Relaxed structures from a DFT study of cyclo[CH(SiH)CHCHCHCH] adsorbed on Si-terminated TaSi2(10-12)

They can include metastable forms and reference structures, such as a clean host or a free molecule. Learned potentials proposed many of the starting structures, and made any amorphous part.

A slab (C5H6Si61Ta27), relaxed in rev-vdW-DF2 with the first 45 atoms held:
99
Lattice="14.3049 0 0 -4.6427 10.6756 0 0 0 25" pbc="T T F"
Si 10.787 1.638 6
Si 6.519 2.264 6.038
Si -0.298 5.197 6
Si 9.74 5.822 6.038
Si 2.923 8.755 6
Si -1.344 9.381 6.038
Si 13.721 0.529 6.488
Si 2.636 4.087 6.488
Si 5.857 7.646 6.488
Ta 8.317 0.564 6.88
Si 4.068 1.101 6.86
Ta 11.538 4.123 6.88
Si 7.289 4.66 6.86
Ta 0.454 7.681 6.88
Si 10.509 8.218 6.86
Ta 0.257 3.004 7.31
Ta 3.478 6.563 7.31
Ta 6.698 10.121 7.31
Ta 1.67 0.107 7.74
Ta 4.891 3.665 7.74
Ta 8.112 7.224 7.74
Si 9.069 3.049 7.759
Si -2.015 6.607 7.759
Si 1.205 10.166 7.759
Si 12.182 1.921 8.132
Si 1.098 5.48 8.132
Si 4.319 9.038 8.132
Si 6.761 2.045 8.581
Si 2.493 2.671 8.62
Si 9.981 5.604 8.581
Si 5.714 6.229 8.62
Si -1.103 9.162 8.581
Si 8.935 9.788 8.62
Si 9.695 0.936 9.069
Si -1.389 4.494 9.069
Si 1.831 8.053 9.069
Si 0.042 1.508 9.442
Si 3.263 5.067 9.442
Si 6.483 8.625 9.442
Ta 4.291 0.971 9.461
Ta 7.512 4.53 9.461
Ta 10.733 8.088 9.461
Ta 10.536 3.411 9.891
Ta -0.548 6.97 9.891
Ta 2.672 10.528 9.891
Ta 11.933 0.512 10.277
Si 5.061 3.453 10.321
Ta 0.876 4.064 10.33
Si 8.268 6.992 10.309
Ta 4.083 7.625 10.295
Si -2.811 10.567 10.316
Si 8.174 2.321 10.697
Si 11.397 5.876 10.705
Si 0.311 9.438 10.703
Si 2.778 2.479 11.184
Si 12.781 3.084 11.186
Si 1.675 6.645 11.176
Si 4.916 10.193 11.155
Si 5.924 6.017 11.276
Si 9.117 9.585 11.268
Si 8.882 4.901 11.736
Si -2.221 8.457 11.747
Si 5.616 1.349 11.761
Ta 0.316 1.426 11.974
Ta 3.498 5.002 12.006
Ta 6.733 8.532 12.032
Si 10.379 1.899 12.182
Si -0.714 5.495 12.185
Si 2.541 9.041 12.2
Ta 3.272 0.223 12.43
Ta 6.549 3.778 12.419
Ta 9.749 7.325 12.373
Ta 7.9 0.91 12.833
Ta 11.178 4.432 12.834
Ta 0.045 8.017 12.841
Si 12.273 0.356 12.896
Si 4.334 7.411 12.932
Si 1.078 3.903 12.997
Si 7.391 6.224 13.243
Si 4.102 2.789 13.292
Si -3.808 9.822 13.323
Si 8.899 3.289 13.629
Si 1.712 6.24 13.596
Si -2.24 6.834 13.633
Si 4.946 9.805 13.558
Si 1.012 10.386 13.623
Si 13.066 2.768 13.777
Si 1.995 1.795 14.059
H 2.806 0.211 14.252
C -4.169 10.402 15.242
C 0.822 1.229 15.479
C -0.553 1.954 15.518
C 8.705 10.31 15.599
H 8.168 9.364 15.677
C 12.792 0.863 15.792
H -3.521 9.712 15.807
H 11.744 1.038 16.046
H -0.586 2.796 16.227
H 1.316 1.338 16.46

A slab (C5H6Si61Ta27), relaxed in rev-vdW-DF2 with the first 45 atoms held:
99
Lattice="14.3049 0 0 -4.6427 10.6756 0 0 0 25" pbc="T T F"
Si 10.787 1.638 6
Si 6.519 2.264 6.038
Si -0.298 5.197 6
Si 9.74 5.822 6.038
Si 2.923 8.755 6
Si -1.344 9.381 6.038
Si 13.721 0.529 6.488
Si 2.636 4.087 6.488
Si 5.857 7.646 6.488
Ta 8.317 0.564 6.88
Si 4.068 1.101 6.86
Ta 11.538 4.123 6.88
Si 7.289 4.66 6.86
Ta 0.454 7.681 6.88
Si 10.509 8.218 6.86
Ta 0.257 3.004 7.31
Ta 3.478 6.563 7.31
Ta 6.698 10.121 7.31
Ta 1.67 0.107 7.74
Ta 4.891 3.665 7.74
Ta 8.112 7.224 7.74
Si 9.069 3.049 7.759
Si -2.015 6.607 7.759
Si 1.205 10.166 7.759
Si 12.182 1.921 8.132
Si 1.098 5.48 8.132
Si 4.319 9.038 8.132
Si 6.761 2.045 8.581
Si 2.493 2.671 8.62
Si 9.981 5.604 8.581
Si 5.714 6.229 8.62
Si -1.103 9.162 8.581
Si 8.935 9.788 8.62
Si 9.695 0.936 9.069
Si -1.389 4.494 9.069
Si 1.831 8.053 9.069
Si 0.042 1.508 9.442
Si 3.263 5.067 9.442
Si 6.483 8.625 9.442
Ta 4.291 0.971 9.461
Ta 7.512 4.53 9.461
Ta 10.733 8.088 9.461
Ta 10.536 3.411 9.891
Ta -0.548 6.97 9.891
Ta 2.672 10.528 9.891
Ta 11.947 0.514 10.296
Si 5.047 3.445 10.313
Ta 0.873 4.069 10.299
Si 8.274 6.999 10.303
Ta 4.083 7.626 10.286
Si -2.805 10.565 10.323
Si 8.174 2.317 10.7
Si 11.399 5.887 10.691
Si 0.305 9.445 10.689
Si 4.925 10.179 11.145
Si 12.775 3.08 11.162
Si 5.921 6.027 11.229
Si 1.681 6.637 11.161
Si 9.139 9.569 11.228
Si 2.689 2.446 11.338
Si 8.881 4.916 11.73
Si -2.235 8.477 11.722
Si 5.628 1.332 11.771
Ta 0.269 1.406 12.024
Ta 3.502 5.009 11.985
Ta 6.736 8.52 12.019
Si 10.402 1.921 12.192
Si -0.7 5.472 12.204
Si 2.552 9.016 12.205
Ta 3.299 0.181 12.44
Ta 6.566 3.79 12.405
Ta 9.761 7.339 12.38
Ta 7.956 0.898 12.835
Ta 11.15 4.487 12.835
Ta 0.041 8.002 12.784
Si 12.204 0.289 12.931
Si 1.094 3.833 12.941
Si 4.329 7.362 12.938
Si 7.366 6.275 13.206
Si -3.8 9.781 13.234
Si 4.244 2.899 13.259
Si 4.935 9.714 13.54
Si 12.771 2.659 13.568
Si 1.662 6.185 13.574
Si -2.207 6.879 13.622
Si 0.998 10.323 13.64
Si 8.961 3.342 13.696
Si 6.746 2.507 14.562
H 7.628 1.127 14.699
H 1.942 1.367 14.989
C 3.019 1.241 15.085
C 3.981 2.391 15.114
C 3.667 0.056 15.287
C 5.153 0.27 15.432
H -1.452 9.755 15.379
C 5.298 1.79 15.672
H 3.628 3.272 15.67
H 1.001 10.322 16.194
H 5.425 2.018 16.741

A slab (C5H6Si61Ta27), relaxed in rev-vdW-DF2 with the first 45 atoms held:
99
Lattice="14.3049 0 0 -4.6427 10.6756 0 0 0 25" pbc="T T F"
Si 10.787 1.638 6
Si 6.519 2.264 6.038
Si -0.298 5.197 6
Si 9.74 5.822 6.038
Si 2.923 8.755 6
Si -1.344 9.381 6.038
Si 13.721 0.529 6.488
Si 2.636 4.087 6.488
Si 5.857 7.646 6.488
Ta 8.317 0.564 6.88
Si 4.068 1.101 6.86
Ta 11.538 4.123 6.88
Si 7.289 4.66 6.86
Ta 0.454 7.681 6.88
Si 10.509 8.218 6.86
Ta 0.257 3.004 7.31
Ta 3.478 6.563 7.31
Ta 6.698 10.121 7.31
Ta 1.67 0.107 7.74
Ta 4.891 3.665 7.74
Ta 8.112 7.224 7.74
Si 9.069 3.049 7.759
Si -2.015 6.607 7.759
Si 1.205 10.166 7.759
Si 12.182 1.921 8.132
Si 1.098 5.48 8.132
Si 4.319 9.038 8.132
Si 6.761 2.045 8.581
Si 2.493 2.671 8.62
Si 9.981 5.604 8.581
Si 5.714 6.229 8.62
Si -1.103 9.162 8.581
Si 8.935 9.788 8.62
Si 9.695 0.936 9.069
Si -1.389 4.494 9.069
Si 1.831 8.053 9.069
Si 0.042 1.508 9.442
Si 3.263 5.067 9.442
Si 6.483 8.625 9.442
Ta 4.291 0.971 9.461
Ta 7.512 4.53 9.461
Ta 10.733 8.088 9.461
Ta 10.536 3.411 9.891
Ta -0.548 6.97 9.891
Ta 2.672 10.528 9.891
Ta 11.935 0.507 10.307
Si 5.052 3.44 10.311
Si 8.268 6.992 10.306
Ta 4.081 7.636 10.287
Ta 0.869 4.059 10.357
Si -2.798 10.568 10.361
Si 8.184 2.322 10.694
Si 11.406 5.895 10.709
Si 0.313 9.433 10.697
Si 1.683 6.618 11.139
Si 2.74 2.461 11.209
Si 12.782 3.108 11.183
Si 9.193 9.589 11.161
Si 4.916 10.184 11.156
Si 5.915 6.022 11.251
Si 5.652 1.346 11.713
Si 8.883 4.905 11.719
Si -2.247 8.503 11.761
Ta 0.27 1.418 11.933
Ta 3.504 4.981 12.026
Ta 6.747 8.526 12.051
Si 10.352 1.927 12.164
Si 2.536 9.047 12.201
Si -0.664 5.464 12.291
Ta 6.555 3.788 12.38
Ta 9.739 7.316 12.377
Ta 3.355 0.283 12.462
Ta 7.919 0.918 12.839
Ta 11.163 4.445 12.813
Ta 0.04 8.066 12.848
Si 12.216 0.318 12.938
Si 4.358 7.445 12.913
Si 4.191 2.727 13.206
Si 1.189 3.864 13.157
Si 7.362 6.199 13.23
Si 1.88 6.427 13.532
Si 8.883 3.304 13.623
Si -2.215 6.833 13.627
Si 9.591 9.631 13.572
Si 4.993 9.856 13.568
Si 1.042 10.441 13.643
Si 12.812 2.542 13.742
Si 1.3 0.802 14.167
H 2.706 0.083 14.391
C 1.308 3.512 15.154
H 2.374 3.681 15.371
C 0.805 2.086 15.488
C -0.729 2.336 15.572
C 0.353 4.381 15.912
H 13.012 1.558 16.108
C -0.791 3.715 16.156
H 0.551 5.425 16.157
H 1.177 1.812 16.495
H -1.686 4.13 16.622

A slab (C5H6Si61Ta27), relaxed in rev-vdW-DF2 with the first 45 atoms held:
99
Lattice="14.3049 0 0 -4.6427 10.6756 0 0 0 25" pbc="T T F"
Si 10.787 1.638 6
Si 6.519 2.264 6.038
Si -0.298 5.197 6
Si 9.74 5.822 6.038
Si 2.923 8.755 6
Si -1.344 9.381 6.038
Si 13.721 0.529 6.488
Si 2.636 4.087 6.488
Si 5.857 7.646 6.488
Ta 8.317 0.564 6.88
Si 4.068 1.101 6.86
Ta 11.538 4.123 6.88
Si 7.289 4.66 6.86
Ta 0.454 7.681 6.88
Si 10.509 8.218 6.86
Ta 0.257 3.004 7.31
Ta 3.478 6.563 7.31
Ta 6.698 10.121 7.31
Ta 1.67 0.107 7.74
Ta 4.891 3.665 7.74
Ta 8.112 7.224 7.74
Si 9.069 3.049 7.759
Si -2.015 6.607 7.759
Si 1.205 10.166 7.759
Si 12.182 1.921 8.132
Si 1.098 5.48 8.132
Si 4.319 9.038 8.132
Si 6.761 2.045 8.581
Si 2.493 2.671 8.62
Si 9.981 5.604 8.581
Si 5.714 6.229 8.62
Si -1.103 9.162 8.581
Si 8.935 9.788 8.62
Si 9.695 0.936 9.069
Si -1.389 4.494 9.069
Si 1.831 8.053 9.069
Si 0.042 1.508 9.442
Si 3.263 5.067 9.442
Si 6.483 8.625 9.442
Ta 4.291 0.971 9.461
Ta 7.512 4.53 9.461
Ta 10.733 8.088 9.461
Ta 10.536 3.411 9.891
Ta -0.548 6.97 9.891
Ta 2.672 10.528 9.891
Si 5.027 3.438 10.312
Ta 0.857 4.075 10.311
Si 8.259 6.977 10.308
Ta 4.082 7.639 10.317
Si -2.817 10.571 10.317
Ta 11.954 0.518 10.354
Si 8.144 2.322 10.68
Si 11.396 5.899 10.684
Si 0.319 9.443 10.698
Si 9.222 9.55 11.116
Si 12.789 3.153 11.229
Si 5.928 6.01 11.224
Si 1.692 6.637 11.169
Si 2.692 2.46 11.264
Si 4.946 10.242 11.265
Si 5.608 1.371 11.715
Si -2.188 8.48 11.664
Si 8.875 4.918 11.776
Ta 0.272 1.397 12.021
Ta 3.5 4.957 12.025
Ta 6.739 8.489 11.998
Si 10.258 2.003 12.127
Si -0.692 5.481 12.221
Si 2.544 9.026 12.21
Ta 3.302 0.229 12.398
Ta 6.506 3.8 12.389
Ta 9.758 7.362 12.371
Ta 7.866 0.908 12.828
Ta 11.153 4.539 12.848
Ta 0.055 8.037 12.84
Si 4.372 7.315 12.945
Si 1.118 3.793 12.969
Si 8.096 10.388 13.088
Si 4.136 2.664 13.258
Si 7.311 6.227 13.257
Si -3.688 9.746 13.274
Si 12.283 2.035 13.404
Si 1.656 6.176 13.565
Si -2.213 6.95 13.573
Si 4.914 9.572 13.622
Si 0.978 10.422 13.599
Si 8.682 3.195 13.704
Si 9.161 0.654 15.101
C 11.919 3.849 15.248
C 11.835 2.34 15.266
H -1.436 4.382 15.326
C 10.666 4.429 15.315
C 9.588 3.391 15.426
H 10.481 5.487 15.5
C 10.359 2.06 15.71
H 12.573 1.863 15.929
H 8.832 3.621 16.195
H 8.554 0.081 16.348
H 10.394 1.918 16.806

A slab (C5H6Si61Ta27), relaxed in rev-vdW-DF2 with the first 45 atoms held:
99
Lattice="14.3049 0 0 -4.6427 10.6756 0 0 0 25" pbc="T T F"
Si 10.787 1.638 6
Si 6.519 2.264 6.038
Si -0.298 5.197 6
Si 9.74 5.822 6.038
Si 2.923 8.755 6
Si -1.344 9.381 6.038
Si 13.721 0.529 6.488
Si 2.636 4.087 6.488
Si 5.857 7.646 6.488
Ta 8.317 0.564 6.88
Si 4.068 1.101 6.86
Ta 11.538 4.123 6.88
Si 7.289 4.66 6.86
Ta 0.454 7.681 6.88
Si 10.509 8.218 6.86
Ta 0.257 3.004 7.31
Ta 3.478 6.563 7.31
Ta 6.698 10.121 7.31
Ta 1.67 0.107 7.74
Ta 4.891 3.665 7.74
Ta 8.112 7.224 7.74
Si 9.069 3.049 7.759
Si -2.015 6.607 7.759
Si 1.205 10.166 7.759
Si 12.182 1.921 8.132
Si 1.098 5.48 8.132
Si 4.319 9.038 8.132
Si 6.761 2.045 8.581
Si 2.493 2.671 8.62
Si 9.981 5.604 8.581
Si 5.714 6.229 8.62
Si -1.103 9.162 8.581
Si 8.935 9.788 8.62
Si 9.695 0.936 9.069
Si -1.389 4.494 9.069
Si 1.831 8.053 9.069
Si 0.042 1.508 9.442
Si 3.263 5.067 9.442
Si 6.483 8.625 9.442
Ta 4.291 0.971 9.461
Ta 7.512 4.53 9.461
Ta 10.733 8.088 9.461
Ta 10.536 3.411 9.891
Ta -0.548 6.97 9.891
Ta 2.672 10.528 9.891
Ta 11.96 0.506 10.331
Si 5.047 3.434 10.309
Ta 0.863 4.066 10.295
Si 8.273 7.009 10.316
Ta 4.069 7.629 10.277
Si -2.802 10.57 10.321
Si 8.177 2.317 10.705
Si 11.395 5.88 10.704
Si 0.31 9.438 10.697
Si 12.758 3.086 11.176
Si 1.695 6.634 11.155
Si 9.219 9.596 11.184
Si 4.918 10.201 11.186
Si 2.703 2.458 11.276
Si 5.896 6.027 11.269
Si 5.661 1.342 11.736
Si 8.863 4.898 11.747
Si -2.247 8.466 11.761
Ta 0.278 1.443 12.006
Ta 3.512 4.973 12.031
Ta 6.757 8.543 11.975
Si 10.37 1.937 12.184
Si -0.68 5.482 12.2
Si 2.515 9.015 12.181
Ta 3.329 0.219 12.419
Ta 6.529 3.766 12.373
Ta 9.713 7.341 12.43
Ta 7.957 0.873 12.834
Ta 11.129 4.458 12.841
Ta 0.036 8.027 12.833
Si 1.113 3.851 12.932
Si 4.409 7.472 12.896
Si 12.162 0.344 12.997
Si 4.17 2.666 13.243
Si 7.278 6.262 13.322
Si -3.762 9.906 13.293
Si 12.796 2.682 13.596
Si 8.844 3.275 13.633
Si 1.725 6.245 13.558
Si -2.208 6.827 13.623
Si 1.035 10.406 13.629
Si 5.199 9.88 13.778
Si 8.436 8.912 14.06
H 9.251 7.332 14.252
C 6.918 6.839 15.24
C 7.262 8.343 15.478
C 5.884 9.064 15.518
C 5.487 6.743 15.596
H 4.953 5.794 15.671
H 7.568 6.151 15.805
C 4.927 7.97 15.789
H 3.878 8.141 16.041
H 5.848 9.903 16.229
H 7.754 8.453 16.46
